Relaxed structures: NaCaAt3

Hydrostatic pressure was applied to NaCaAt3. The atoms and the lattice relaxed at each pressure.

NaCaAt3 (P63/mmc), relaxed in LAK (VASP):
{"group": "P6_3/mmc", "cell": {"a": 8.572, "c": 7.748}, "sites": [["At", "6h", 0.1736, 0.3472, 0.25], ["Ca", "2a", 0, 0, 0], ["Na", "2d", "1/3", "2/3", 0.75]]}

NaCaAt3 (P63/mmc), relaxed in optB88-vdW (CP2K):
{"group": "P6_3/mmc", "cell": {"a": 8.472, "c": 7.677}, "sites": [["At", "6h", 0.1739, 0.3479, 0.25], ["Ca", "2a", 0, 0, 0], ["Na", "2d", "1/3", "2/3", 0.75]]}

NaCaAt3 (P63/mmc), at 1 GPa, relaxed in r2SCAN (our DFT code):
{"group": "P6_3/mmc", "cell": {"a": 8.36, "c": 7.437}, "sites": [["At", "6h", 0.1762, 0.3523, 0.25], ["Ca", "2a", 0, 0, 0], ["Na", "2d", "1/3", "2/3", 0.75]]}

NaCaAt3 (P63/mmc), at 1 GPa, relaxed in PBEsol (VASP):
{"group": "P6_3/mmc", "cell": {"a": 8.214, "c": 7.268}, "sites": [["At", "6h", 0.1783, 0.3565, 0.25], ["Ca", "2a", 0, 0, 0], ["Na", "2d", "1/3", "2/3", 0.75]]}

NaCaAt3 (P63/mmc), at 1 GPa, relaxed in LAK (VASP):
{"group": "P6_3/mmc", "cell": {"a": 8.436, "c": 7.503}, "sites": [["At", "6h", 0.1762, 0.3524, 0.25], ["Ca", "2a", 0, 0, 0], ["Na", "2d", "1/3", "2/3", 0.75]]}

NaCaAt3 (P63/mmc), at 1 GPa, relaxed in optB88-vdW (CP2K):
{"group": "P6_3/mmc", "cell": {"a": 8.321, "c": 7.428}, "sites": [["At", "6h", 0.1766, 0.3532, 0.25], ["Ca", "2a", 0, 0, 0], ["Na", "2d", "1/3", "2/3", 0.75]]}

NaCaAt3 (P63/mmc), at 2 GPa, relaxed in r2SCAN (our DFT code):
{"group": "P6_3/mmc", "cell": {"a": 8.248, "c": 7.224}, "sites": [["At", "6h", 0.1782, 0.3565, 0.25], ["Ca", "2a", 0, 0, 0], ["Na", "2d", "1/3", "2/3", 0.75]]}

NaCaAt3 (P63/mmc), at 2 GPa, relaxed in PBEsol (VASP):
{"group": "P6_3/mmc", "cell": {"a": 8.12, "c": 7.058}, "sites": [["At", "6h", 0.1802, 0.3603, 0.25], ["Ca", "2a", 0, 0, 0], ["Na", "2d", "1/3", "2/3", 0.75]]}

NaCaAt3 (P63/mmc), at 2 GPa, relaxed in LAK (VASP):
{"group": "P6_3/mmc", "cell": {"a": 8.309, "c": 7.297}, "sites": [["At", "6h", 0.1783, 0.3567, 0.25], ["Ca", "2a", 0, 0, 0], ["Na", "2d", "1/3", "2/3", 0.75]]}

NaCaAt3 (P63/mmc), at 2 GPa, relaxed in optB88-vdW (CP2K):
{"group": "P6_3/mmc", "cell": {"a": 8.22, "c": 7.222}, "sites": [["At", "6h", 0.1784, 0.3569, 0.25], ["Ca", "2a", 0, 0, 0], ["Na", "2d", "1/3", "2/3", 0.75]]}

NaCaAt3 (P63/mmc), at 3 GPa, relaxed in r2SCAN (our DFT code):
{"group": "P6_3/mmc", "cell": {"a": 8.164, "c": 7.047}, "sites": [["At", "6h", 0.1798, 0.3596, 0.25], ["Ca", "2a", 0, 0, 0], ["Na", "2d", "1/3", "2/3", 0.75]]}

NaCaAt3 (P63/mmc), at 3 GPa, relaxed in PBEsol (VASP):
{"group": "P6_3/mmc", "cell": {"a": 8.049, "c": 6.881}, "sites": [["At", "6h", 0.1816, 0.3632, 0.25], ["Ca", "2a", 0, 0, 0], ["Na", "2d", "1/3", "2/3", 0.75]]}

NaCaAt3 (P63/mmc), at 3 GPa, relaxed in r2SCAN+D4 (our DFT code):
{"group": "P6_3/mmc", "cell": {"a": 8.139, "c": 6.988}, "sites": [["At", "6h", 0.1803, 0.3606, 0.25], ["Ca", "2a", 0, 0, 0], ["Na", "2d", "1/3", "2/3", 0.75]]}

NaCaAt3 (P63/mmc), at 3 GPa, relaxed in LAK (VASP):
{"group": "P6_3/mmc", "cell": {"a": 8.243, "c": 7.097}, "sites": [["At", "6h", 0.1799, 0.3598, 0.25], ["Ca", "2a", 0, 0, 0], ["Na", "2d", "1/3", "2/3", 0.75]]}

NaCaAt3 (P63/mmc), at 3 GPa, relaxed in optB88-vdW (CP2K):
{"group": "P6_3/mmc", "cell": {"a": 8.142, "c": 7.055}, "sites": [["At", "6h", 0.1798, 0.3596, 0.25], ["Ca", "2a", 0, 0, 0], ["Na", "2d", "1/3", "2/3", 0.75]]}
